Relaxed surfaces of Mn3Fe9Co (P1)

Miller indices refer to the conventional cell with roughly a = 2.4 Å, b = 8.4 Å, c = 8.4 Å, alpha = 118.9°, beta = 95.7°, gamma = 95.5°. A slab's termination, or an adsorbate's site, needn't be the most stable one. Unless it was free, the lattice is the bulk crystal's, which may come from another functional.

A (1-12) slab with H added as an adsorbate (4 Co, 36 Fe, 1 H and 12 Mn atoms, net moment 105.2 μB), relaxed in RPBE with the first 26 atoms held:
53
Lattice="8.5805 0 0 3.3372 8.8051 0 0 0 20.4085" pbc="T T F"
Mn 5.312 3.434 5.822
Mn 9.149 4.696 5.75
Fe 3.874 1.29 5.926
Fe 7.716 2.63 5.927
Mn 2.965 4.027 5.897
Fe 4.391 6.139 5.934
Fe 10.562 6.798 5.932
Fe 8.173 7.441 5.945
Fe 3.433 8.753 5.913
Fe 6.258 0.679 5.951
Fe 1.479 1.991 5.956
Fe 6.734 5.487 5.952
Co 5.794 8.134 6.01
Co 1.973 0.675 7.94
Fe 8.171 1.337 7.936
Fe 5.77 2.046 7.932
Fe 9.598 3.365 7.947
Fe 7.228 4.064 7.93
Mn 4.79 4.752 7.925
Mn 2.444 5.416 7.94
Fe 6.245 6.767 7.944
Fe 3.878 7.468 7.939
Fe 10.077 8.125 7.92
Fe 3.395 2.692 7.958
Mn 8.674 6.083 7.951
Fe 7.693 8.786 7.954
Fe 5.292 3.388 9.95
Mn 4.313 6.094 9.94
Fe 0.056 0.014 9.981
Fe 6.25 0.658 9.967
Fe 3.875 1.331 9.985
Co 1.494 2.025 9.962
Fe 7.69 2.683 9.976
Fe 2.917 4.025 9.981
Fe 9.118 4.723 9.96
Fe 6.749 5.402 9.956
Mn 10.577 6.742 9.961
Mn 8.205 7.413 9.96
Fe 5.776 8.117 10.013
Co 9.584 3.409 11.897
Fe 4.799 4.749 11.94
Fe 8.605 6.051 11.936
Fe 1.926 0.759 11.99
Fe 5.781 2.04 11.952
Fe 3.39 2.7 11.977
Fe 7.222 4.005 11.99
Fe 2.425 5.355 11.987
Fe 6.269 6.66 11.953
Mn 10.012 8.129 12
Fe 8.186 1.393 12.051
Mn 7.658 8.744 12.1
Mn 3.855 7.502 12.166
H 0.637 0.343 13.103

A (1-12) slab (4 Co, 36 Fe and 12 Mn atoms, net moment 105.1 μB), relaxed in RPBE with the first 26 atoms held:
52
Lattice="8.5805 0 0 3.3372 8.8051 0 0 0 20.4085" pbc="T T F"
Mn 5.312 3.434 5.822
Mn 9.149 4.696 5.75
Fe 3.874 1.29 5.926
Fe 7.716 2.63 5.927
Mn 2.965 4.027 5.897
Fe 4.391 6.139 5.934
Fe 10.562 6.798 5.932
Fe 8.173 7.441 5.945
Fe 3.433 8.753 5.913
Fe 6.258 0.679 5.951
Fe 1.479 1.991 5.956
Fe 6.734 5.487 5.952
Co 5.794 8.134 6.01
Co 1.973 0.675 7.94
Fe 8.171 1.337 7.936
Fe 5.77 2.046 7.932
Fe 9.598 3.365 7.947
Fe 7.228 4.064 7.93
Mn 4.79 4.752 7.925
Mn 2.444 5.416 7.94
Fe 6.245 6.767 7.944
Fe 3.878 7.468 7.939
Fe 10.077 8.125 7.92
Fe 3.395 2.692 7.958
Mn 8.674 6.083 7.951
Fe 7.693 8.786 7.954
Fe 5.291 3.386 9.95
Mn 4.317 6.083 9.922
Fe 0.058 0.007 9.99
Fe 6.248 0.653 9.972
Fe 3.877 1.33 9.982
Co 1.492 2.024 9.962
Fe 7.689 2.688 9.969
Fe 2.913 4.023 9.979
Fe 9.118 4.723 9.962
Fe 6.752 5.404 9.957
Mn 10.576 6.741 9.961
Mn 8.207 7.408 9.959
Fe 5.776 8.112 10.014
Co 9.58 3.403 11.9
Fe 4.802 4.744 11.933
Fe 8.613 6.061 11.938
Fe 1.937 0.749 11.98
Fe 8.187 1.389 12.001
Fe 5.775 2.047 11.965
Fe 3.392 2.702 11.98
Fe 7.225 4.018 11.987
Fe 2.423 5.339 11.992
Fe 6.269 6.663 11.962
Mn 10.034 8.146 12.028
Mn 7.669 8.734 12.091
Mn 3.851 7.466 12.154

A (1-12) slab with OH added as an adsorbate (4 Co, 36 Fe, 1 H, 12 Mn and 1 O atoms, net moment 106 μB), relaxed in RPBE with the first 26 atoms held:
54
Lattice="8.5805 0 0 3.3372 8.8051 0 0 0 20.4085" pbc="T T F"
Mn 5.312 3.434 5.822
Mn 9.149 4.696 5.75
Fe 3.874 1.29 5.926
Fe 7.716 2.63 5.927
Mn 2.965 4.027 5.897
Fe 4.391 6.139 5.934
Fe 10.562 6.798 5.932
Fe 8.173 7.441 5.945
Fe 3.433 8.753 5.913
Fe 6.258 0.679 5.951
Fe 1.479 1.991 5.956
Fe 6.734 5.487 5.952
Co 5.794 8.134 6.01
Co 1.973 0.675 7.94
Fe 8.171 1.337 7.936
Fe 5.77 2.046 7.932
Fe 9.598 3.365 7.947
Fe 7.228 4.064 7.93
Mn 4.79 4.752 7.925
Mn 2.444 5.416 7.94
Fe 6.245 6.767 7.944
Fe 3.878 7.468 7.939
Fe 10.077 8.125 7.92
Fe 3.395 2.692 7.958
Mn 8.674 6.083 7.951
Fe 7.693 8.786 7.954
Fe 5.289 3.393 9.942
Mn 4.316 6.091 9.939
Fe 0.054 0.008 10.008
Fe 6.256 0.657 9.984
Fe 3.874 1.333 9.973
Co 1.48 2.022 9.962
Fe 7.684 2.682 9.972
Fe 2.913 4.026 9.973
Fe 9.114 4.719 9.954
Fe 6.751 5.403 9.953
Mn 10.583 6.752 9.988
Mn 8.212 7.415 9.969
Fe 5.773 8.11 10.007
Fe 5.734 2.077 11.933
Co 9.56 3.386 11.894
Fe 4.803 4.743 11.95
Fe 8.61 6.031 11.925
Fe 1.941 0.743 11.951
Fe 3.364 2.696 11.975
Fe 7.221 4.013 11.983
Fe 2.414 5.296 11.985
Fe 6.284 6.657 11.956
Fe 8.145 1.426 12.085
Mn 9.958 8.12 12.069
Mn 7.643 8.76 12.079
Mn 3.872 7.394 12.175
O 11.349 8.638 13.44
H 11.2 8.653 14.4

A (1-12) slab with OH added as an adsorbate (4 Co, 36 Fe, 1 H, 12 Mn and 1 O atoms, net moment 106 μB), relaxed in RPBE with the first 26 atoms held:
54
Lattice="8.5805 0 0 3.3372 8.8051 0 0 0 20.4085" pbc="T T F"
Mn 3.831 7.488 5.75
Mn 7.664 8.751 5.812
Fe 1.934 0.746 5.939
Fe 8.184 1.393 5.915
Fe 5.773 2.053 5.95
Fe 3.389 2.705 5.926
Fe 7.221 4.025 5.921
Fe 2.415 5.348 5.908
Mn 10.018 8.163 5.893
Co 9.579 3.404 6
Fe 4.8 4.751 5.957
Fe 8.601 6.069 5.962
Fe 6.255 6.685 5.953
Fe 0.058 0.014 7.94
Fe 3.873 1.331 7.924
Co 1.49 2.025 7.938
Fe 7.688 2.687 7.942
Fe 5.287 3.397 7.946
Fe 2.912 4.042 7.92
Fe 9.115 4.715 7.931
Fe 6.746 5.415 7.948
Mn 10.542 6.767 7.939
Mn 8.191 7.434 7.927
Fe 5.763 8.117 7.934
Fe 6.257 0.67 7.958
Mn 4.308 6.102 7.953
Mn 8.669 6.097 9.939
Fe 6.24 6.77 9.947
Fe 7.699 8.793 9.936
Co 1.972 0.685 9.968
Fe 8.186 1.335 9.968
Fe 5.772 2.046 9.969
Fe 3.399 2.698 9.98
Fe 9.602 3.371 9.994
Fe 7.217 4.07 10.008
Mn 4.767 4.767 9.976
Mn 2.412 5.414 9.986
Fe 3.874 7.467 9.957
Fe 10.082 8.143 9.975
Co 5.795 8.145 11.889
Fe 6.286 0.683 11.952
Fe 3.919 1.266 11.952
Fe 1.522 1.957 12.036
Fe 7.714 2.632 11.962
Fe 6.712 5.51 11.954
Fe 4.389 6.174 11.957
Fe 10.562 6.844 11.961
Fe 8.17 7.448 11.961
Fe 3.451 8.766 11.983
Mn 5.336 3.421 12.074
Mn 3.029 4.069 12.063
Mn 9.112 4.785 12.171
O 1.638 3.532 13.422
H 1.784 3.504 14.383

A (12-2) slab with H added as an adsorbate (5 Co, 45 Fe, 1 H and 15 Mn atoms, net moment 148.2 μB), relaxed in r2SCAN with the first 39 atoms held:
66
Lattice="8.7225 0 0 3.4859 8.7921 0 0 0 22.6399" pbc="T T F"
Mn 6.792 5.441 5.601
Mn 5.876 8.199 5.712
Mn 1.396 2.13 5.816
Fe 7.629 2.777 5.874
Fe 6.255 0.711 6.024
Fe 12.061 8.701 6.049
Fe 3.949 1.396 6.116
Fe 5.264 3.425 6.123
Fe 2.921 4.172 6.085
Fe 9.263 4.771 6.109
Fe 4.274 6.12 6.068
Fe 8.419 7.477 6.101
Co 10.676 6.766 6.167
Fe 8.185 1.42 7.899
Mn 7.268 4.144 7.916
Mn 1.897 0.679 7.951
Mn 6.35 6.766 7.975
Fe 4.394 0.043 8.065
Fe 5.798 2.068 8.084
Fe 3.374 2.737 8.066
Fe 9.713 3.394 8.092
Fe 4.783 4.751 8.051
Co 2.446 5.413 8.093
Fe 8.834 6.115 8.083
Fe 3.847 7.413 8.056
Fe 10.219 8.151 8.06
Fe 8.672 0.032 9.973
Mn 7.766 2.738 10.034
Fe 6.275 0.693 10.106
Fe 3.864 1.371 10.079
Fe 5.27 3.38 10.055
Co 2.935 4.069 10.086
Fe 9.312 4.763 10.102
Mn 6.818 5.424 10.082
Fe 4.331 6.063 10.074
Fe 10.692 6.779 10.057
Fe 8.348 7.476 10.101
Mn 5.867 8.124 10.122
Fe 1.477 2.048 10.167
Fe 3.923 7.48 12.036
Fe 5.747 2.022 12.061
Co 3.415 2.72 12.077
Fe 9.81 3.402 12.142
Fe 4.804 4.713 12.123
Fe 2.466 5.418 12.067
Fe 8.835 6.111 12.097
Fe 10.252 8.122 12.123
Fe 7.83 8.784 12.08
Fe 1.954 0.668 12.222
Mn 8.244 1.384 12.195
Mn 7.293 4.086 12.187
Mn 6.357 6.723 12.268
Co 3.891 1.385 13.995
Fe 6.165 0.705 14.061
Fe 5.288 3.287 14.062
Fe 2.981 4.053 14.107
Fe 9.344 4.768 14.06
Fe 4.37 6.122 14.07
Fe 10.729 6.691 14.076
Fe 8.367 7.424 14.052
Fe 1.62 2.076 14.16
Fe 6.049 8.192 14.263
Mn 3.511 8.723 14.31
Mn 7.844 2.642 14.437
Mn 6.822 5.383 14.563
H 3.363 7.064 15.175

A (12-2) slab with H added as an adsorbate (5 Co, 45 Fe, 1 H and 15 Mn atoms, net moment 148.1 μB), relaxed in r2SCAN with the first 39 atoms held:
66
Lattice="8.7225 0 0 3.4859 8.7921 0 0 0 22.6399" pbc="T T F"
Mn 6.792 5.441 5.601
Mn 5.876 8.199 5.712
Mn 1.396 2.13 5.816
Fe 7.629 2.777 5.874
Fe 6.255 0.711 6.024
Fe 12.061 8.701 6.049
Fe 3.949 1.396 6.116
Fe 5.264 3.425 6.123
Fe 2.921 4.172 6.085
Fe 9.263 4.771 6.109
Fe 4.274 6.12 6.068
Fe 8.419 7.477 6.101
Co 10.676 6.766 6.167
Fe 8.185 1.42 7.899
Mn 7.268 4.144 7.916
Mn 1.897 0.679 7.951
Mn 6.35 6.766 7.975
Fe 4.394 0.043 8.065
Fe 5.798 2.068 8.084
Fe 3.374 2.737 8.066
Fe 9.713 3.394 8.092
Fe 4.783 4.751 8.051
Co 2.446 5.413 8.093
Fe 8.834 6.115 8.083
Fe 3.847 7.413 8.056
Fe 10.219 8.151 8.06
Fe 8.672 0.032 9.973
Mn 7.766 2.738 10.034
Fe 6.275 0.693 10.106
Fe 3.864 1.371 10.079
Fe 5.27 3.38 10.055
Co 2.935 4.069 10.086
Fe 9.312 4.763 10.102
Mn 6.818 5.424 10.082
Fe 4.331 6.063 10.074
Fe 10.692 6.779 10.057
Fe 8.348 7.476 10.101
Mn 5.867 8.124 10.122
Fe 1.477 2.048 10.167
Fe 3.921 7.487 12.045
Fe 5.748 2.02 12.067
Co 3.413 2.72 12.08
Fe 4.813 4.707 12.113
Fe 2.466 5.418 12.072
Fe 8.833 6.111 12.101
Fe 10.255 8.123 12.131
Fe 7.827 8.782 12.075
Fe 1.954 0.677 12.201
Mn 8.242 1.38 12.177
Fe 9.814 3.391 12.156
Mn 7.299 4.091 12.186
Mn 6.355 6.743 12.281
Co 3.916 1.378 13.971
Fe 4.373 6.117 14.015
Fe 6.177 0.695 14.075
Fe 5.293 3.289 14.062
Fe 2.981 4.045 14.113
Fe 9.355 4.755 14.061
Fe 10.704 6.697 14.083
Fe 8.347 7.437 14.057
Fe 1.619 2.039 14.201
Fe 5.986 8.195 14.31
Mn 3.495 8.744 14.32
Mn 7.837 2.647 14.419
Mn 6.831 5.397 14.567
H 1.513 0.581 15.249

A (12-2) slab with CO2H added as an adsorbate (1 C, 5 Co, 45 Fe, 1 H, 15 Mn and 2 O atoms, net moment 147.1 μB), relaxed in r2SCAN with the first 39 atoms held:
69
Lattice="8.7225 0 0 3.4859 8.7921 0 0 0 22.6399" pbc="T T F"
Mn 6.812 5.379 5.572
Mn 7.842 2.655 5.703
Mn 3.507 8.736 5.787
Fe 6.005 8.189 5.886
Fe 1.629 2.06 5.984
Fe 2.976 4.064 6.024
Fe 6.166 0.686 6.071
Co 3.889 1.365 6.148
Fe 5.28 3.264 6.076
Fe 9.348 4.771 6.077
Fe 4.368 6.135 6.117
Fe 10.697 6.719 6.07
Fe 8.345 7.422 6.092
Fe 1.95 0.672 7.928
Mn 8.241 1.382 7.946
Mn 6.356 6.717 7.879
Fe 9.807 3.401 7.999
Mn 7.29 4.081 7.951
Fe 4.8 4.702 8.02
Fe 8.832 6.109 8.044
Fe 10.247 8.125 8.022
Fe 5.743 2.016 8.073
Co 3.411 2.716 8.058
Fe 2.462 5.422 8.069
Fe 3.918 7.486 8.093
Fe 7.823 8.78 8.064
Fe 6.275 0.693 10.034
Fe 1.477 2.048 9.973
Fe 9.312 4.763 10.038
Fe 8.348 7.476 10.039
Mn 5.867 8.124 10.018
Fe 3.864 1.371 10.061
Mn 7.766 2.738 10.106
Fe 5.27 3.38 10.085
Co 2.935 4.069 10.054
Mn 6.818 5.424 10.058
Fe 4.331 6.063 10.066
Fe 10.692 6.779 10.083
Fe 8.672 0.032 10.167
Co 2.437 5.408 12.034
Fe 8.837 6.124 12.049
Fe 4.406 0.031 12.061
Fe 5.803 2.067 12.053
Fe 3.372 2.731 12.077
Fe 9.709 3.398 12.051
Fe 4.776 4.749 12.089
Fe 3.843 7.407 12.068
Fe 10.222 8.156 12.065
Mn 1.912 0.652 12.244
Fe 8.193 1.42 12.241
Mn 7.256 4.168 12.233
Mn 6.349 6.786 12.242
Co 10.689 6.784 13.941
Fe 3.962 1.364 13.996
Fe 5.253 3.407 14.01
Fe 9.251 4.785 14.035
Fe 4.247 6.11 14.043
Fe 6.267 0.691 14.117
Fe 2.911 4.188 14.055
Fe 8.448 7.458 14.067
Fe 12.075 8.701 14.067
Fe 7.624 2.797 14.256
Mn 1.399 2.156 14.35
Mn 6.782 5.39 14.584
Mn 5.86 8.218 14.595
C 7.778 7.171 15.828
O 6.503 6.92 16.051
H 9.418 7.301 16.701
O 8.492 7.155 16.953

A (12-2) slab with CO2H added as an adsorbate (1 C, 5 Co, 45 Fe, 1 H, 15 Mn and 2 O atoms, net moment 147.5 μB), relaxed in r2SCAN with the first 39 atoms held:
69
Lattice="8.7225 0 0 3.4859 8.7921 0 0 0 22.6399" pbc="T T F"
Mn 6.812 5.379 5.572
Mn 7.842 2.655 5.703
Mn 3.507 8.736 5.787
Fe 6.005 8.189 5.886
Fe 1.629 2.06 5.984
Fe 2.976 4.064 6.024
Fe 6.166 0.686 6.071
Co 3.889 1.365 6.148
Fe 5.28 3.264 6.076
Fe 9.348 4.771 6.077
Fe 4.368 6.135 6.117
Fe 10.697 6.719 6.07
Fe 8.345 7.422 6.092
Fe 1.95 0.672 7.928
Mn 8.241 1.382 7.946
Mn 6.356 6.717 7.879
Fe 9.807 3.401 7.999
Mn 7.29 4.081 7.951
Fe 4.8 4.702 8.02
Fe 8.832 6.109 8.044
Fe 10.247 8.125 8.022
Fe 5.743 2.016 8.073
Co 3.411 2.716 8.058
Fe 2.462 5.422 8.069
Fe 3.918 7.486 8.093
Fe 7.823 8.78 8.064
Fe 6.275 0.693 10.034
Fe 1.477 2.048 9.973
Fe 9.312 4.763 10.038
Fe 8.348 7.476 10.039
Mn 5.867 8.124 10.018
Fe 3.864 1.371 10.061
Mn 7.766 2.738 10.106
Fe 5.27 3.38 10.085
Co 2.935 4.069 10.054
Mn 6.818 5.424 10.058
Fe 4.331 6.063 10.066
Fe 10.692 6.779 10.083
Fe 8.672 0.032 10.167
Co 2.436 5.408 12.042
Fe 8.826 6.116 12.03
Fe 4.394 0.038 12.063
Fe 5.803 2.071 12.067
Fe 3.366 2.74 12.09
Fe 9.71 3.399 12.074
Fe 4.772 4.744 12.09
Fe 3.849 7.412 12.071
Fe 10.217 8.149 12.072
Mn 1.899 0.677 12.189
Mn 7.262 4.136 12.231
Mn 6.343 6.76 12.154
Fe 8.185 1.427 12.264
Co 10.682 6.76 13.948
Fe 3.972 1.377 14.008
Fe 5.227 3.435 14.038
Fe 8.423 7.443 14.016
Fe 6.253 0.69 14.116
Fe 2.883 4.2 14.078
Fe 9.251 4.849 14.073
Fe 4.289 6.118 14.052
Fe 12.064 8.648 14.078
Mn 1.454 2.058 14.346
Fe 7.597 2.778 14.325
Mn 5.908 8.188 14.427
Mn 6.806 5.443 14.532
C 9.151 3.957 15.779
O 8.978 2.648 15.883
O 9.235 4.58 16.96
H 9.18 3.901 17.656

A (12-2) slab with CO2H added as an adsorbate (1 C, 5 Co, 45 Fe, 1 H, 15 Mn and 2 O atoms, net moment 147.6 μB), relaxed in r2SCAN with the first 39 atoms held:
69
Lattice="8.7225 0 0 3.4859 8.7921 0 0 0 22.6399" pbc="T T F"
Mn 6.792 5.441 5.601
Mn 5.876 8.199 5.712
Mn 1.396 2.13 5.816
Fe 7.629 2.777 5.874
Fe 6.255 0.711 6.024
Fe 12.061 8.701 6.049
Fe 3.949 1.396 6.116
Fe 5.264 3.425 6.123
Fe 2.921 4.172 6.085
Fe 9.263 4.771 6.109
Fe 4.274 6.12 6.068
Fe 8.419 7.477 6.101
Co 10.676 6.766 6.167
Fe 8.185 1.42 7.899
Mn 7.268 4.144 7.916
Mn 1.897 0.679 7.951
Mn 6.35 6.766 7.975
Fe 4.394 0.043 8.065
Fe 5.798 2.068 8.084
Fe 3.374 2.737 8.066
Fe 9.713 3.394 8.092
Fe 4.783 4.751 8.051
Co 2.446 5.413 8.093
Fe 8.834 6.115 8.083
Fe 3.847 7.413 8.056
Fe 10.219 8.151 8.06
Fe 8.672 0.032 9.973
Mn 7.766 2.738 10.034
Fe 6.275 0.693 10.106
Fe 3.864 1.371 10.079
Fe 5.27 3.38 10.055
Co 2.935 4.069 10.086
Fe 9.312 4.763 10.102
Mn 6.818 5.424 10.082
Fe 4.331 6.063 10.074
Fe 10.692 6.779 10.057
Fe 8.348 7.476 10.101
Mn 5.867 8.124 10.122
Fe 1.477 2.048 10.167
Fe 5.744 2.017 12.062
Co 3.41 2.716 12.076
Fe 9.809 3.394 12.126
Fe 2.461 5.424 12.079
Fe 8.823 6.112 12.113
Fe 3.917 7.478 12.068
Fe 10.239 8.124 12.118
Fe 7.814 8.783 12.065
Fe 1.943 0.679 12.174
Mn 8.242 1.375 12.194
Mn 7.288 4.074 12.18
Fe 4.791 4.709 12.153
Mn 6.35 6.72 12.264
Co 3.878 1.353 13.976
Fe 6.168 0.683 14.054
Fe 1.621 2.04 14.132
Fe 5.259 3.212 14.064
Fe 2.955 4.055 14.106
Fe 9.367 4.744 14.053
Fe 4.325 6.143 14.124
Fe 10.644 6.727 14.078
Fe 8.282 7.457 14.059
Fe 5.961 8.253 14.247
Mn 7.849 2.644 14.424
Mn 3.494 8.731 14.363
Mn 6.854 5.284 14.547
O 5.531 5.987 15.922
C 5.508 7.296 15.86
O 5.205 7.893 17.02
H 5.087 7.197 17.691

A (12-2) slab with CO2H added as an adsorbate (1 C, 5 Co, 45 Fe, 1 H, 15 Mn and 2 O atoms, net moment 147.4 μB), relaxed in r2SCAN with the first 39 atoms held:
69
Lattice="8.7225 0 0 3.4859 8.7921 0 0 0 22.6399" pbc="T T F"
Mn 6.812 5.379 5.572
Mn 7.842 2.655 5.703
Mn 3.507 8.736 5.787
Fe 6.005 8.189 5.886
Fe 1.629 2.06 5.984
Fe 2.976 4.064 6.024
Fe 6.166 0.686 6.071
Co 3.889 1.365 6.148
Fe 5.28 3.264 6.076
Fe 9.348 4.771 6.077
Fe 4.368 6.135 6.117
Fe 10.697 6.719 6.07
Fe 8.345 7.422 6.092
Fe 1.95 0.672 7.928
Mn 8.241 1.382 7.946
Mn 6.356 6.717 7.879
Fe 9.807 3.401 7.999
Mn 7.29 4.081 7.951
Fe 4.8 4.702 8.02
Fe 8.832 6.109 8.044
Fe 10.247 8.125 8.022
Fe 5.743 2.016 8.073
Co 3.411 2.716 8.058
Fe 2.462 5.422 8.069
Fe 3.918 7.486 8.093
Fe 7.823 8.78 8.064
Fe 6.275 0.693 10.034
Fe 1.477 2.048 9.973
Fe 9.312 4.763 10.038
Fe 8.348 7.476 10.039
Mn 5.867 8.124 10.018
Fe 3.864 1.371 10.061
Mn 7.766 2.738 10.106
Fe 5.27 3.38 10.085
Co 2.935 4.069 10.054
Mn 6.818 5.424 10.058
Fe 4.331 6.063 10.066
Fe 10.692 6.779 10.083
Fe 8.672 0.032 10.167
Co 2.449 5.399 12.033
Fe 8.825 6.115 12.032
Fe 4.399 0.049 12.088
Fe 5.806 2.066 12.069
Fe 3.374 2.737 12.08
Fe 9.71 3.378 12.071
Fe 4.788 4.751 12.075
Mn 6.349 6.765 12.14
Fe 3.849 7.422 12.077
Fe 10.218 8.166 12.085
Mn 1.891 0.687 12.192
Mn 7.27 4.133 12.216
Fe 8.18 1.408 12.268
Co 10.684 6.719 13.906
Fe 3.957 1.408 14.022
Fe 5.257 3.446 14.011
Fe 9.261 4.818 14.017
Fe 4.283 6.125 14.048
Fe 8.432 7.457 14.017
Fe 2.933 4.161 14.057
Fe 6.289 0.747 14.211
Fe 12.085 8.584 14.201
Fe 7.6 2.877 14.269
Mn 1.42 2.094 14.37
Mn 5.915 8.2 14.389
Mn 6.765 5.469 14.495
O 7.559 0.47 15.78
O 8.81 2.403 15.843
C 7.664 1.769 16.057
H 7.061 2.129 16.89

A (12-2) slab with CO2H added as an adsorbate (1 C, 5 Co, 45 Fe, 1 H, 15 Mn and 2 O atoms, net moment 147.6 μB), relaxed in r2SCAN with the first 39 atoms held:
69
Lattice="8.7225 0 0 3.4859 8.7921 0 0 0 22.6399" pbc="T T F"
Mn 6.792 5.441 5.601
Mn 5.876 8.199 5.712
Mn 1.396 2.13 5.816
Fe 7.629 2.777 5.874
Fe 6.255 0.711 6.024
Fe 12.061 8.701 6.049
Fe 3.949 1.396 6.116
Fe 5.264 3.425 6.123
Fe 2.921 4.172 6.085
Fe 9.263 4.771 6.109
Fe 4.274 6.12 6.068
Fe 8.419 7.477 6.101
Co 10.676 6.766 6.167
Fe 8.185 1.42 7.899
Mn 7.268 4.144 7.916
Mn 1.897 0.679 7.951
Mn 6.35 6.766 7.975
Fe 4.394 0.043 8.065
Fe 5.798 2.068 8.084
Fe 3.374 2.737 8.066
Fe 9.713 3.394 8.092
Fe 4.783 4.751 8.051
Co 2.446 5.413 8.093
Fe 8.834 6.115 8.083
Fe 3.847 7.413 8.056
Fe 10.219 8.151 8.06
Fe 8.672 0.032 9.973
Mn 7.766 2.738 10.034
Fe 6.275 0.693 10.106
Fe 3.864 1.371 10.079
Fe 5.27 3.38 10.055
Co 2.935 4.069 10.086
Fe 9.312 4.763 10.102
Mn 6.818 5.424 10.082
Fe 4.331 6.063 10.074
Fe 10.692 6.779 10.057
Fe 8.348 7.476 10.101
Mn 5.867 8.124 10.122
Fe 1.477 2.048 10.167
Fe 5.731 2.018 12.045
Fe 3.928 7.485 12.043
Co 3.41 2.713 12.072
Fe 9.821 3.407 12.135
Fe 4.799 4.694 12.106
Fe 2.473 5.423 12.063
Fe 8.842 6.113 12.087
Fe 10.253 8.133 12.113
Fe 7.82 8.776 12.071
Fe 1.948 0.669 12.205
Mn 8.232 1.412 12.265
Mn 6.372 6.682 12.298
Mn 7.311 4.043 12.359
Fe 6.184 0.721 14.039
Co 3.902 1.369 13.989
Fe 5.283 3.28 14.028
Fe 9.35 4.8 14.028
Fe 4.36 6.127 14.005
Fe 8.37 7.453 14.043
Fe 1.646 2.041 14.126
Fe 2.974 4.056 14.11
Fe 10.703 6.712 14.059
Fe 6.018 8.174 14.246
Mn 3.526 8.699 14.369
Mn 7.901 2.598 14.693
Mn 6.785 5.508 14.716
O 7.712 3.027 16.604
O 6.857 5.103 16.67
C 7.276 4.049 17.202
H 7.267 4 18.298

A (12-2) slab with CO2H added as an adsorbate (1 C, 5 Co, 45 Fe, 1 H, 15 Mn and 2 O atoms, net moment 147.7 μB), relaxed in r2SCAN with the first 39 atoms held:
69
Lattice="8.7225 0 0 3.4859 8.7921 0 0 0 22.6399" pbc="T T F"
Mn 6.812 5.379 5.572
Mn 7.842 2.655 5.703
Mn 3.507 8.736 5.787
Fe 6.005 8.189 5.886
Fe 1.629 2.06 5.984
Fe 2.976 4.064 6.024
Fe 6.166 0.686 6.071
Co 3.889 1.365 6.148
Fe 5.28 3.264 6.076
Fe 9.348 4.771 6.077
Fe 4.368 6.135 6.117
Fe 10.697 6.719 6.07
Fe 8.345 7.422 6.092
Fe 1.95 0.672 7.928
Mn 8.241 1.382 7.946
Mn 6.356 6.717 7.879
Fe 9.807 3.401 7.999
Mn 7.29 4.081 7.951
Fe 4.8 4.702 8.02
Fe 8.832 6.109 8.044
Fe 10.247 8.125 8.022
Fe 5.743 2.016 8.073
Co 3.411 2.716 8.058
Fe 2.462 5.422 8.069
Fe 3.918 7.486 8.093
Fe 7.823 8.78 8.064
Fe 6.275 0.693 10.034
Fe 1.477 2.048 9.973
Fe 9.312 4.763 10.038
Fe 8.348 7.476 10.039
Mn 5.867 8.124 10.018
Fe 3.864 1.371 10.061
Mn 7.766 2.738 10.106
Fe 5.27 3.38 10.085
Co 2.935 4.069 10.054
Mn 6.818 5.424 10.058
Fe 4.331 6.063 10.066
Fe 10.692 6.779 10.083
Fe 8.672 0.032 10.167
Fe 4.419 0.044 12.047
Fe 5.81 2.074 12.049
Fe 9.706 3.396 12.049
Co 2.442 5.407 12.038
Fe 8.839 6.123 12.044
Fe 3.371 2.727 12.079
Fe 4.776 4.75 12.082
Fe 3.834 7.402 12.054
Fe 10.229 8.152 12.069
Fe 8.197 1.414 12.23
Mn 1.915 0.632 12.275
Mn 7.254 4.187 12.272
Mn 6.332 6.816 12.357
Fe 3.95 1.343 13.986
Fe 5.254 3.394 14.005
Fe 9.278 4.777 14.028
Fe 4.29 6.127 14.028
Co 10.688 6.775 13.959
Fe 8.426 7.457 13.992
Fe 6.263 0.696 14.117
Fe 2.931 4.197 14.05
Fe 12.085 8.696 14.055
Fe 7.639 2.766 14.241
Mn 1.401 2.17 14.346
Mn 6.827 5.324 14.709
Mn 5.856 8.274 14.746
O 5.997 7.792 16.647
O 6.732 5.671 16.673
C 6.364 6.732 17.226
H 6.356 6.752 18.323
